Relaxed structures from a DFT study of interstitial W in HfZrO4 (P21)

They can include metastable forms and reference structures, such as a clean host or a free molecule. Learned potentials proposed many of the starting structures, and made any amorphous part.

A periodic cell (Hf16O64WZr16, charge +3, atomic moments summing to 0.9 μB), relaxed in r2SCAN:
97
Lattice="-0.0046 0 10.5321 10.0993 0 5.2652 -0.0023 10.1551 5.266" pbc="T T T"
Zr 1.219 2.576 2.482
Zr 3.895 0.067 2.714
O 2.887 3.298 3.358
O 5.225 1.249 3.828
O 0.213 1.28 3.791
O 0.253 6.335 3.813
O 0.153 3.803 4.028
O 2.817 0.784 4.43
O 2.833 5.903 4.623
Hf 3.842 2.499 5.13
Hf 1.192 0.001 5.4
Hf 6.29 0.014 5.385
Hf 1.151 5.099 5.422
O 2.219 3.345 5.955
O 2.244 8.415 6.003
O 7.361 3.328 6.092
O 4.911 1.263 6.402
O 9.954 1.274 6.464
O 4.838 6.368 6.559
O 4.94 3.789 6.807
O 2.222 0.794 7.067
O 7.266 0.769 7.132
O 2.126 5.78 7.168
O 7.206 5.855 7.238
Zr 6.269 2.485 7.733
Zr 1.163 2.552 7.69
Zr 1.222 7.602 7.736
Zr 6.267 7.665 7.696
Zr 3.795 5.012 8.026
Zr 8.934 5.129 8.068
O 2.844 3.174 8.587
O 7.966 8.35 8.606
O 2.887 8.476 8.592
O 7.665 3.533 8.88
O 5.162 1.236 9.054
O 0.204 1.268 9.107
O 0.092 6.378 9.102
O 5.309 8.89 9.246
O 0.184 3.814 9.321
O 0.199 8.893 9.314
O 5.062 6.193 9.4
O 2.782 0.516 9.648
O 7.894 0.809 9.737
O 4.991 3.738 9.655
O 2.573 6.07 9.681
O 7.991 5.927 9.796
Hf 3.694 2.126 10.325
Hf 9.008 2.499 10.346
Hf 3.901 7.815 10.303
Hf 8.958 7.652 10.352
Hf 6.59 4.766 10.593
Hf 0.955 5.16 10.646
Hf 6.272 0.008 10.656
W 3.817 5.01 10.868
O 2.43 3.551 11.136
O 7.326 8.428 11.254
O 2.27 8.476 11.267
O 7.397 3.122 11.371
O 4.966 1.323 11.68
O 9.925 1.256 11.688
O 9.917 6.375 11.711
O 4.948 8.912 11.837
O 9.913 3.825 11.91
O 4.679 6.491 11.879
O 9.972 8.892 11.932
O 2.383 1.022 12.132
O 5.109 3.983 12.164
O 2.265 5.771 12.277
O 7.233 0.657 12.443
O 7.212 5.796 12.352
Zr 1.233 7.623 12.976
Zr 6.252 7.608 12.97
Zr 6.28 2.518 13.082
Zr 3.865 10.085 13.186
Zr 8.878 5.096 13.312
Zr 8.937 10.136 13.287
Zr 3.932 5.11 13.592
O 2.954 8.248 13.831
O 7.93 8.345 13.879
O 7.92 3.305 13.95
O 5.337 6.364 14.517
O 5.279 8.897 14.539
O 0.234 8.872 14.561
O 5.224 3.781 14.783
O 7.916 0.8 15.05
O 7.909 5.817 15.119
Hf 8.939 2.531 15.623
Hf 3.918 7.666 15.643
Hf 8.906 7.65 15.602
Hf 1.115 10.107 15.947
Hf 6.251 5.089 16.051
O 7.248 8.376 16.51
O 9.86 6.384 17.017
O 4.883 8.932 17.147
O 9.995 3.817 17.204
O 9.957 8.886 17.175
Zr 8.938 10.146 18.557

A periodic cell (Hf16O64WZr16, charge +6), relaxed in HSE06:
97
Lattice="-0.0046 0 10.5321 10.0993 0 5.2652 -0.0023 10.1551 5.266" pbc="T T T"
Zr 1.123 2.457 2.52
O 2.728 3.113 3.499
O 0.072 1.204 3.771
O 5.017 1.237 3.76
O 0.203 6.284 3.783
O 0.051 3.742 4.119
O 2.648 0.555 4.222
O 5.022 3.63 4.822
O 2.591 6.101 4.774
Hf 3.589 2.066 5.234
Hf 0.999 5.064 5.525
O 2.343 3.502 6.028
O 2.303 8.555 6.054
O 7.557 3.393 6.304
O 5.018 1.19 6.433
O 9.973 1.246 6.404
O 4.865 6.268 6.363
O 2.426 0.971 6.767
O 7.438 0.779 6.874
O 7.401 6.014 7.122
O 5.281 3.87 7.348
O 2.09 5.793 7.296
Zr 1.195 2.503 7.684
Zr 1.168 7.575 7.69
Zr 6.236 7.627 7.687
Zr 6.463 2.321 7.829
Zr 3.819 10.126 7.854
Zr 3.835 5.02 8.042
Zr 8.951 5.065 8.032
O 2.862 8.295 8.543
O 2.753 3.254 8.687
O 7.846 8.516 8.652
O 0.083 1.223 9.018
O 5.064 1.313 9.05
O 7.59 3.644 8.988
O 5.162 6.345 8.96
O 0.108 6.29 9.072
O 5.237 8.927 9.173
O 0.043 3.721 9.32
O 0.141 8.808 9.268
O 2.631 0.627 9.419
O 7.668 1.016 9.459
O 7.948 6.029 9.664
O 2.816 5.822 10.009
O 4.724 3.99 10.089
Hf 3.911 7.747 10.2
Hf 3.596 2.1 10.315
Hf 8.928 7.667 10.31
Hf 8.86 2.477 10.419
Hf 0.925 5.029 10.518
Hf 6.59 4.955 10.518
Hf 6.253 0.018 10.593
Hf 1.116 10.006 10.623
Hf 6.272 10.089 10.58
O 2.404 3.564 11.274
O 2.257 8.368 11.261
O 7.304 8.427 11.252
O 4.98 6.308 11.423
O 7.273 3.314 11.468
W 3.765 4.901 11.526
O 9.983 1.205 11.64
O 4.97 1.313 11.661
O 9.833 6.36 11.724
O 4.898 8.798 11.818
O 9.953 8.875 11.867
O 2.407 1.083 11.981
O 9.893 3.75 12.009
O 7.4 0.832 12.184
O 7.228 5.851 12.305
O 4.837 3.981 12.66
O 2.59 5.742 12.653
Zr 1.228 7.601 13.04
Zr 6.246 7.569 12.975
Zr 6.386 2.293 13.168
Zr 3.899 10.068 13.159
Zr 8.91 10.062 13.225
Zr 8.782 5.07 13.327
O 2.901 8.345 13.837
O 7.866 8.381 13.878
O 7.654 3.504 14.132
O 5.132 6.321 14.31
Zr 3.769 4.82 14.419
O 0.21 8.84 14.506
O 5.262 8.928 14.473
O 7.633 1.014 14.733
O 7.83 5.9 15.051
Hf 8.857 2.445 15.61
Hf 8.871 7.578 15.632
Hf 3.92 7.707 15.614
Hf 1.118 10.094 15.888
Hf 6.386 4.957 16.185
O 7.317 8.513 16.501
O 10.05 6.325 16.971
O 4.918 8.893 17.098
O 9.968 8.823 17.195
O 10.092 3.807 17.251
Zr 8.93 10.098 18.465

A periodic cell (Hf16O64WZr16, charge +5, net moment 1 μB), relaxed in HSE06:
97
Lattice="-0.0046 0 10.5321 10.0993 0 5.2652 -0.0023 10.1551 5.266" pbc="T T T"
Zr 1.125 2.475 2.508
O 2.714 3.125 3.513
O 0.097 1.217 3.775
O 5.043 1.263 3.766
O 0.197 6.297 3.805
O 0.061 3.752 4.116
O 2.673 0.578 4.251
O 2.667 6.022 4.742
O 4.953 3.7 4.773
Hf 3.59 2.129 5.241
Hf 1.048 5.065 5.515
O 2.272 8.504 6.025
O 2.264 3.442 6.067
O 7.507 3.378 6.26
O 5.008 1.205 6.425
O 9.964 1.25 6.416
O 4.87 6.306 6.411
O 2.42 0.952 6.795
O 7.41 0.763 6.921
O 7.35 5.979 7.154
O 5.25 3.868 7.299
O 2.111 5.8 7.275
Zr 1.196 2.517 7.698
Zr 1.177 7.579 7.693
Zr 6.218 7.622 7.694
Zr 6.448 2.34 7.82
Zr 3.842 10.152 7.878
Zr 3.839 5.026 8.051
Zr 8.928 5.084 8.058
O 2.864 8.327 8.539
O 7.863 8.482 8.642
O 2.783 3.229 8.679
O 0.099 1.227 9.037
O 5.076 1.297 9.039
O 7.588 3.633 8.981
O 5.139 6.368 8.986
O 0.126 6.311 9.098
O 5.242 8.94 9.183
O 0.144 8.828 9.273
O 2.65 0.588 9.448
O 0.08 3.751 9.353
O 7.692 1.004 9.493
O 7.935 6.011 9.707
O 4.768 3.961 10.032
O 2.784 5.852 9.957
Hf 3.907 7.755 10.201
Hf 3.608 2.08 10.31
Hf 8.934 7.659 10.319
Hf 8.903 2.478 10.411
Hf 6.255 0.005 10.598
Hf 6.592 4.912 10.572
Hf 0.926 5.084 10.597
Hf 1.127 10.022 10.636
Hf 6.274 10.111 10.587
O 7.302 8.428 11.249
O 2.405 3.536 11.256
O 2.255 8.381 11.253
W 3.743 4.899 11.428
O 7.337 3.288 11.457
O 4.944 6.309 11.463
O 9.976 1.21 11.655
O 4.966 1.292 11.653
O 9.857 6.359 11.731
O 4.899 8.806 11.817
O 9.949 8.879 11.882
O 2.401 1.062 12.002
O 9.897 3.768 12.019
O 7.367 0.8 12.224
O 7.237 5.847 12.334
O 2.389 5.733 12.536
O 4.95 3.922 12.562
Zr 1.239 7.574 13.021
Zr 6.251 7.577 12.972
Zr 6.36 2.343 13.131
Zr 3.892 10.06 13.157
Zr 8.916 10.077 13.238
Zr 8.816 5.078 13.346
O 2.917 8.306 13.822
O 7.871 8.384 13.876
O 7.69 3.483 14.107
Zr 3.805 4.853 14.147
O 5.208 6.325 14.363
O 0.209 8.841 14.514
O 5.261 8.917 14.478
O 7.676 0.985 14.781
O 7.857 5.885 15.079
Hf 8.867 2.467 15.609
Hf 8.867 7.595 15.629
Hf 3.917 7.677 15.62
Hf 1.109 10.087 15.893
Hf 6.33 4.983 16.163
O 7.301 8.492 16.501
O 9.952 6.344 16.998
O 4.899 8.898 17.103
O 9.972 8.836 17.195
O 10.059 3.815 17.264
Zr 8.926 10.1 18.488

A periodic cell (Hf16O64WZr16, charge +4, net moment 2 μB), relaxed in HSE06:
97
Lattice="-0.0046 0 10.5321 10.0993 0 5.2652 -0.0023 10.1551 5.266" pbc="T T T"
O 2.279 0.913 1.725
Zr 1.148 2.546 2.512
Zr 3.863 0.045 2.716
O 2.802 3.23 3.454
O 0.183 1.273 3.828
O 5.19 1.272 3.799
O 0.219 6.34 3.843
O 0.126 3.802 4.071
O 2.829 0.678 4.465
O 2.764 5.936 4.717
Hf 3.783 2.382 5.202
Hf 1.086 5.083 5.49
O 7.319 3.276 6.032
O 2.211 3.359 6.019
O 2.197 8.404 6.002
O 4.928 1.186 6.414
O 9.919 1.287 6.484
O 4.837 6.331 6.461
O 4.992 3.759 6.95
O 7.288 0.692 7.094
O 2.244 0.794 7.06
O 7.242 5.856 7.216
O 2.117 5.793 7.265
Zr 6.363 2.41 7.697
Zr 1.16 2.536 7.696
Zr 1.183 7.621 7.713
Zr 6.22 7.629 7.723
Zr 3.849 5.046 7.996
Zr 8.918 5.11 8.087
O 2.82 3.188 8.608
O 2.865 8.379 8.577
O 7.922 8.378 8.601
O 7.754 3.434 8.746
O 5.16 1.282 9.019
O 5.152 6.366 9.042
O 0.191 1.261 9.102
O 0.139 6.371 9.135
O 5.263 8.928 9.236
O 0.136 3.806 9.321
O 0.168 8.89 9.289
O 2.798 0.484 9.66
O 7.853 0.824 9.707
O 4.868 3.949 9.791
O 7.967 5.903 9.798
O 2.746 5.848 9.861
Hf 3.715 2.144 10.214
Hf 8.95 7.662 10.333
Hf 3.914 7.761 10.262
Hf 8.912 2.527 10.374
Hf 6.281 10.12 10.625
Hf 6.255 0.004 10.66
Hf 6.456 5.044 10.68
Hf 0.856 5.139 10.664
Hf 1.162 10.122 10.677
O 2.293 3.395 11.214
W 3.628 4.797 11.214
O 7.261 8.348 11.226
O 2.228 8.369 11.247
O 7.252 3.288 11.293
O 4.85 6.327 11.574
O 4.91 1.316 11.672
O 9.917 1.259 11.704
O 9.873 6.372 11.757
O 4.9 8.828 11.853
O 9.921 8.902 11.904
O 9.878 3.809 11.956
O 4.959 3.941 12.336
O 7.261 0.748 12.389
O 2.232 5.675 12.406
O 7.204 5.824 12.442
Zr 1.205 7.623 13.002
Zr 6.25 7.62 12.992
Zr 6.281 2.476 13.06
Zr 3.864 10.052 13.18
Zr 8.876 5.096 13.333
Zr 8.943 10.14 13.307
O 2.941 8.22 13.811
O 7.864 3.324 13.925
Zr 3.838 5.021 13.864
O 7.906 8.351 13.867
O 5.284 6.353 14.455
O 0.219 8.879 14.532
O 5.257 8.915 14.524
O 5.112 3.772 14.927
O 7.894 0.78 15.002
O 7.935 5.811 15.123
Hf 8.908 2.498 15.602
Hf 8.88 7.66 15.619
Hf 3.897 7.701 15.658
Hf 1.105 10.122 15.958
Hf 6.285 5.066 16.071
O 7.235 8.402 16.496
O 9.857 6.396 17.053
O 9.933 3.825 17.214
O 4.865 8.918 17.163
O 9.948 8.886 17.182
Zr 8.931 10.143 18.544

A periodic cell (Hf16O64WZr16, charge +3, net moment 1 μB), relaxed in HSE06:
97
Lattice="-0.0046 0 10.5321 10.0993 0 5.2652 -0.0023 10.1551 5.266" pbc="T T T"
O 0.074 1.212 0.878
O 2.221 0.66 1.94
Zr 1.249 2.478 2.5
Zr 3.877 0.007 2.84
O 2.897 3.257 3.366
O 0.105 1.254 3.709
O 5.228 1.284 3.872
O 0.158 6.392 3.905
O 0.198 3.828 3.966
O 7.759 0.586 4.427
O 2.815 5.87 4.521
O 2.835 0.802 4.567
Hf 3.891 2.56 5.108
Hf 1.13 5.127 5.421
O 2.2 3.356 5.928
O 7.15 3.379 6.011
O 2.253 8.134 6.152
O 4.903 1.264 6.509
O 4.819 6.33 6.508
O 4.796 3.794 6.73
O 7.495 0.998 6.921
O 2.179 0.773 7.17
O 2.107 5.723 7.237
O 7.199 5.826 7.189
Zr 1.108 2.563 7.491
Zr 6.211 2.587 7.73
Zr 6.203 7.602 7.772
Zr 1.174 7.546 7.869
Zr 3.829 0.034 8.05
Zr 3.812 5.081 8.088
Zr 8.881 5.122 8.099
O 7.923 3.329 8.556
O 7.892 8.288 8.623
O 2.801 8.42 8.731
O 2.757 3.244 8.792
O 5.143 1.275 9.113
O 5.184 6.347 9.144
O 0.346 3.942 9.189
O 0.098 6.373 9.213
O 5.271 3.842 9.305
O 0.122 8.878 9.386
O 5.206 8.873 9.367
O 7.794 0.786 9.698
O 7.903 5.83 9.809
O 2.782 5.93 9.789
O 2.601 1.023 9.914
W 1.219 2.476 10.181
Hf 8.885 2.548 10.275
Hf 4.081 2.616 10.418
Hf 3.848 7.614 10.398
Hf 8.866 7.618 10.407
Hf 6.239 5.106 10.729
Hf 1.206 10.106 10.666
Hf 6.137 10.11 10.713
Hf 1.145 5.276 10.762
O 7.226 3.274 11.219
O 7.237 8.418 11.333
O 2.455 3.52 11.384
O 2.219 8.396 11.377
O 9.932 1.247 11.553
O 4.869 1.272 11.748
O 9.812 3.821 11.828
O 4.853 6.355 11.758
O 9.872 6.354 11.798
O 4.947 3.837 11.973
O 4.829 8.897 12.017
O 9.978 8.857 12.017
O 7.24 0.776 12.381
O 7.227 5.822 12.45
O 2.173 5.948 12.474
Zr 6.26 2.552 13.012
Zr 6.203 7.596 13.04
Zr 1.144 7.676 13.081
Zr 3.823 5.059 13.331
Zr 8.874 10.096 13.338
Zr 8.889 5.065 13.362
O 7.858 8.399 13.93
O 7.909 3.267 13.972
O 10.035 1.438 14.162
O 2.645 8.644 14.19
O 5.171 6.355 14.388
O 5.215 3.835 14.609
O 0.068 8.934 14.641
O 5.177 8.89 14.593
O 7.825 5.882 15.066
Hf 8.566 2.235 15.737
Hf 3.918 7.566 15.653
Hf 8.85 7.626 15.677
Hf 6.189 5.107 15.976
Hf 1.343 9.744 16
Hf 6.206 10.142 15.973
O 7.213 8.407 16.553
O 10.09 3.652 16.936
O 9.841 6.351 17.091
O 4.839 8.884 17.237
O 9.918 8.869 17.248
Zr 8.858 10.131 18.521

A periodic cell (Hf16O64WZr16, charge +2), relaxed in HSE06:
97
Lattice="-0.0046 0 10.5321 10.0993 0 5.2652 -0.0023 10.1551 5.266" pbc="T T T"
O 2.2 0.731 1.906
Zr 1.261 2.499 2.581
Zr 3.861 0.008 2.817
O 2.88 3.327 3.457
O 0.137 1.243 3.799
O 0.167 6.345 3.847
O 5.201 1.286 3.866
O 0.194 3.81 4.032
O 7.806 0.739 4.484
O 2.803 0.822 4.534
O 2.828 5.879 4.529
Hf 3.89 2.566 5.131
Hf 1.163 5.108 5.42
O 2.219 3.351 6.018
O 7.21 3.35 6.004
O 2.223 8.275 6.068
O 10.015 1.262 6.288
O 4.872 1.273 6.494
O 4.836 6.346 6.489
O 4.832 3.803 6.731
O 7.288 0.799 7.114
O 2.188 0.777 7.163
O 2.153 5.785 7.208
O 7.229 5.822 7.182
Zr 1.118 2.547 7.58
Zr 6.235 2.557 7.731
Zr 6.21 7.616 7.748
Zr 1.187 7.584 7.807
Zr 8.924 5.074 8.043
Zr 3.843 0.038 8.06
Zr 3.841 5.107 8.086
O 7.96 3.268 8.547
O 7.881 8.336 8.623
O 2.836 8.403 8.667
O 2.702 3.338 8.869
O 0.088 1.286 9.014
O 5.197 1.288 9.123
O 5.217 6.362 9.124
O 0.154 6.328 9.15
O 0.136 3.77 9.289
O 5.267 3.848 9.3
O 5.211 8.899 9.347
O 0.155 8.864 9.358
O 7.863 0.747 9.781
O 7.92 5.795 9.779
O 2.84 5.927 9.792
O 2.705 0.969 9.87
W 1.289 2.434 10.329
Hf 8.892 2.542 10.322
Hf 4.075 2.609 10.415
Hf 3.867 7.643 10.39
Hf 8.864 7.574 10.376
Hf 6.249 5.109 10.712
Hf 1.213 5.213 10.738
Hf 1.176 10.136 10.675
Hf 6.181 10.147 10.711
O 7.223 3.267 11.196
O 2.2 8.403 11.296
O 7.223 8.381 11.262
O 2.526 3.534 11.505
O 4.868 1.269 11.749
O 9.91 1.262 11.655
O 4.87 6.364 11.738
O 0.038 3.717 11.791
O 9.908 6.352 11.75
O 9.854 3.825 11.883
O 4.976 3.847 11.985
O 4.84 8.909 11.992
O 9.932 8.858 11.995
O 7.225 0.737 12.424
O 7.258 5.856 12.415
O 2.202 5.955 12.448
Zr 6.224 2.528 13.014
Zr 6.208 7.628 13.014
Zr 1.163 7.66 13.036
Zr 3.837 5.074 13.325
Zr 8.897 5.096 13.314
Zr 8.883 10.132 13.333
O 7.862 3.314 13.856
O 7.89 8.37 13.896
O 2.749 8.528 14.018
O 5.192 6.363 14.372
O 5.229 3.829 14.623
O 0.09 8.859 14.613
O 5.197 8.906 14.592
O 7.859 5.847 15.06
Hf 8.713 2.474 15.569
Hf 3.887 7.607 15.636
Hf 8.882 7.609 15.643
Hf 6.199 5.11 15.974
Hf 1.174 9.91 15.987
Hf 6.226 10.137 15.971
O 7.225 8.37 16.521
O 9.882 6.337 17.028
O 4.853 8.89 17.225
O 9.906 8.878 17.23
Zr 8.867 10.122 18.557

A periodic cell (Hf16O64WZr16, charge +1, net moment 1 μB), relaxed in HSE06:
97
Lattice="-0.0046 0 10.5321 10.0993 0 5.2652 -0.0023 10.1551 5.266" pbc="T T T"
O 2.205 0.801 1.936
Zr 1.006 2.56 2.52
O 2.624 3.549 3.494
O 5.026 1.345 3.556
O 0.16 1.251 3.878
O 0.181 6.34 3.856
O 0.096 3.826 4.1
O 2.822 0.716 4.572
O 2.854 5.926 4.597
Hf 3.847 2.513 5.11
Hf 1.211 5.05 5.429
O 2.172 3.264 5.993
O 7.247 3.291 5.96
O 2.274 8.467 6.074
O 4.921 1.237 6.325
O 9.88 1.265 6.478
O 4.873 6.35 6.498
O 4.859 3.793 6.695
O 7.257 0.699 7.167
O 2.184 0.759 7.178
O 2.186 5.811 7.182
O 7.225 5.801 7.199
Zr 6.259 2.536 7.683
Zr 1.154 2.551 7.732
Zr 1.167 7.592 7.738
Zr 6.275 7.591 7.761
Zr 3.887 5.111 8.056
Zr 8.899 5.087 8.082
Zr 3.83 9.924 8.111
O 7.932 3.243 8.585
O 2.827 3.335 8.553
O 2.844 8.197 8.702
O 7.928 8.367 8.656
O 5.186 1.232 8.92
O 0.151 1.262 9.136
O 0.21 6.337 9.144
O 5.25 6.351 9.151
O 5.284 3.806 9.295
O 0.202 8.874 9.34
O 0.224 3.799 9.355
O 5.224 8.878 9.38
O 2.819 0.724 9.753
O 7.892 0.754 9.789
O 7.892 5.836 9.821
O 2.899 5.763 9.86
Hf 3.878 2.467 10.1
Hf 8.912 2.529 10.375
Hf 3.875 7.56 10.434
Hf 8.958 7.594 10.374
Hf 1.169 0.013 10.707
Hf 1.209 5.07 10.73
Hf 6.238 5.072 10.715
Hf 1.171 10.15 10.722
Hf 6.301 10.081 10.731
O 7.28 3.311 11.237
O 2.274 3.267 11.324
O 2.238 8.401 11.306
O 7.297 8.356 11.281
O 4.982 1.302 11.504
O 9.946 6.344 11.739
O 9.905 1.267 11.75
O 4.899 6.334 11.782
O 9.945 8.886 11.949
O 9.922 3.816 11.971
O 4.919 8.843 11.976
O 4.939 3.824 12.057
O 7.289 0.719 12.407
O 2.216 5.863 12.438
O 7.267 5.82 12.456
W 3.63 2.331 12.695
Zr 6.393 2.505 12.985
Zr 1.194 7.611 13.021
Zr 6.271 7.599 13.037
Zr 8.946 5.103 13.348
Zr 3.837 10.088 13.251
Zr 8.917 10.132 13.342
Zr 3.876 5.178 13.41
O 7.959 3.333 13.908
O 2.884 8.328 13.912
O 7.943 8.342 13.909
O 5.265 6.368 14.433
O 5.176 3.823 14.647
O 0.208 8.884 14.62
O 5.245 8.882 14.603
O 7.805 0.833 15.008
O 7.917 5.825 15.104
Hf 8.924 2.56 15.629
Hf 8.95 7.596 15.655
Hf 3.89 7.653 15.672
Hf 6.274 10.106 15.929
Hf 6.219 5.072 15.971
O 7.282 8.342 16.536
O 9.939 6.345 17.023
O 9.892 3.834 17.192
O 4.936 8.868 17.237
O 9.935 8.877 17.239
Zr 8.937 10.146 18.598

A periodic cell (Hf16O64WZr16), relaxed in HSE06:
97
Lattice="-0.0046 0 10.5321 10.0993 0 5.2652 -0.0023 10.1551 5.266" pbc="T T T"
O 2.19 0.785 1.903
Zr 1.041 2.533 2.543
O 5.023 1.361 3.545
O 2.587 3.58 3.503
O 0.183 6.331 3.849
O 0.163 1.234 3.898
O 0.075 3.824 4.12
O 2.824 0.683 4.605
O 2.856 5.931 4.608
Hf 3.849 2.511 5.066
Hf 1.224 5.038 5.416
O 2.174 3.243 5.984
O 7.262 3.305 5.977
O 2.259 8.449 6.057
O 4.921 1.251 6.31
O 9.864 1.255 6.482
O 4.873 6.364 6.505
O 4.857 3.804 6.686
O 2.17 0.746 7.189
O 7.25 0.696 7.174
O 2.185 5.8 7.183
O 7.229 5.813 7.211
Zr 1.159 2.549 7.735
Zr 6.25 2.544 7.677
Zr 1.173 7.587 7.732
Zr 6.259 7.61 7.763
Zr 3.89 5.113 8.054
Zr 8.901 5.071 8.079
Zr 3.809 9.967 8.129
O 2.83 3.339 8.538
O 7.925 3.234 8.589
O 2.842 8.194 8.694
O 7.918 8.374 8.661
O 5.19 1.229 8.911
O 0.152 1.262 9.142
O 0.21 6.337 9.14
O 5.251 6.359 9.147
O 5.291 3.812 9.281
O 0.197 8.867 9.342
O 0.228 3.8 9.356
O 5.222 8.887 9.383
O 2.818 0.723 9.749
O 7.891 0.747 9.794
O 7.898 5.837 9.82
O 2.904 5.763 9.856
Hf 3.878 2.468 10.096
Hf 8.909 2.524 10.382
Hf 3.874 7.563 10.429
Hf 8.956 7.586 10.374
Hf 1.164 0.011 10.709
Hf 1.216 5.066 10.74
Hf 6.237 5.078 10.718
Hf 1.159 10.14 10.733
Hf 6.303 10.081 10.734
O 7.298 3.323 11.243
O 2.266 3.277 11.291
O 2.227 8.386 11.303
O 7.297 8.357 11.283
O 4.996 1.317 11.488
O 9.954 6.337 11.729
O 9.898 1.263 11.761
O 4.911 6.355 11.767
O 9.932 3.811 11.981
O 4.978 3.854 12.021
O 4.914 8.854 11.978
O 9.939 8.879 11.953
O 7.283 0.721 12.416
O 2.224 5.859 12.434
O 7.28 5.829 12.457
W 3.628 2.361 12.643
Zr 6.375 2.531 12.993
Zr 1.201 7.597 13.021
Zr 6.256 7.591 13.041
Zr 8.952 5.097 13.348
Zr 3.834 10.094 13.253
Zr 8.914 10.13 13.344
Zr 3.882 5.096 13.404
O 7.964 3.338 13.92
O 2.879 8.34 13.909
O 7.936 8.339 13.91
O 5.277 6.359 14.439
O 0.2 8.875 14.619
O 5.242 8.882 14.602
O 5.227 3.825 14.676
O 7.808 0.834 15.019
O 7.929 5.824 15.111
Hf 8.933 2.567 15.641
Hf 3.886 7.648 15.662
Hf 8.948 7.593 15.655
Hf 6.267 10.109 15.935
Hf 6.225 5.092 15.979
O 7.275 8.34 16.537
O 9.937 6.343 17.022
O 9.905 3.829 17.2
O 4.92 8.888 17.241
O 9.928 8.871 17.245
Zr 8.928 10.15 18.605

A periodic cell (Hf16O64WZr16, charge +4), relaxed in HSE06:
97
Lattice="-0.0046 0 10.5321 10.0993 0 5.2652 -0.0023 10.1551 5.266" pbc="T T T"
O 0.163 1.245 0.777
O 2.232 0.657 1.932
Zr 1.228 2.471 2.493
Zr 3.878 0.011 2.845
O 2.903 3.237 3.303
O 0.075 1.251 3.647
O 5.236 1.284 3.863
O 0.158 6.406 3.935
O 0.199 3.828 3.96
O 7.759 0.59 4.421
O 2.82 5.866 4.526
O 2.832 0.811 4.564
Hf 3.905 2.555 5.087
Hf 1.125 5.134 5.43
O 2.211 3.36 5.879
O 7.135 3.374 6.01
O 2.264 8.082 6.192
O 4.915 1.26 6.502
O 4.813 6.326 6.528
O 4.795 3.791 6.724
O 7.531 1.017 6.906
O 2.181 0.735 7.158
O 7.193 5.83 7.195
O 2.094 5.695 7.253
Zr 1.147 2.529 7.421
Zr 6.212 2.587 7.726
Zr 6.203 7.605 7.786
Zr 1.172 7.526 7.896
Zr 3.842 0.019 8.036
Zr 3.815 5.078 8.079
Zr 8.864 5.136 8.126
O 7.915 3.342 8.562
O 7.891 8.299 8.638
O 2.797 3.179 8.738
O 2.771 8.45 8.771
O 5.12 1.271 9.114
O 0.457 3.965 9.214
O 5.176 6.346 9.156
O 0.086 6.362 9.241
O 5.286 3.845 9.298
O 0.095 8.862 9.4
O 5.204 8.869 9.369
O 7.769 0.795 9.69
O 2.768 5.936 9.785
O 7.896 5.852 9.823
O 2.519 1.047 9.896
W 1.244 2.492 10.091
Hf 8.881 2.544 10.268
Hf 4.115 2.623 10.406
Hf 3.85 7.605 10.398
Hf 8.868 7.638 10.42
Hf 1.225 10.061 10.649
Hf 6.237 5.113 10.733
Hf 6.142 10.106 10.705
Hf 1.137 5.329 10.803
O 7.229 3.287 11.226
O 2.413 3.525 11.272
O 2.215 8.36 11.404
O 7.252 8.444 11.368
O 9.959 1.232 11.5
O 4.873 1.277 11.74
O 9.823 3.812 11.839
O 4.849 6.353 11.774
O 9.861 6.362 11.821
O 4.931 3.835 11.958
O 4.825 8.892 12.01
O 9.993 8.875 12.029
O 7.252 0.794 12.373
O 7.224 5.821 12.463
O 2.163 5.93 12.499
Zr 6.271 2.561 13.009
Zr 6.19 7.593 13.047
Zr 1.137 7.689 13.115
Zr 3.831 5.066 13.344
Zr 8.876 5.073 13.361
Zr 8.83 10.056 13.358
O 7.93 3.28 13.989
O 7.836 8.379 13.964
O 10.004 1.512 14.122
O 2.636 8.668 14.245
O 5.179 6.354 14.408
O 5.218 3.837 14.595
O 5.173 8.889 14.589
O 0.068 8.963 14.654
O 7.828 5.871 15.081
Hf 8.546 2.231 15.748
Hf 3.926 7.556 15.665
Hf 8.831 7.616 15.705
Hf 6.186 5.107 15.985
Hf 1.376 9.693 16.03
Hf 6.199 10.137 15.981
O 7.208 8.416 16.577
O 10.072 3.644 16.903
O 9.827 6.367 17.132
O 4.831 8.884 17.242
O 9.923 8.87 17.266
Zr 8.858 10.139 18.515
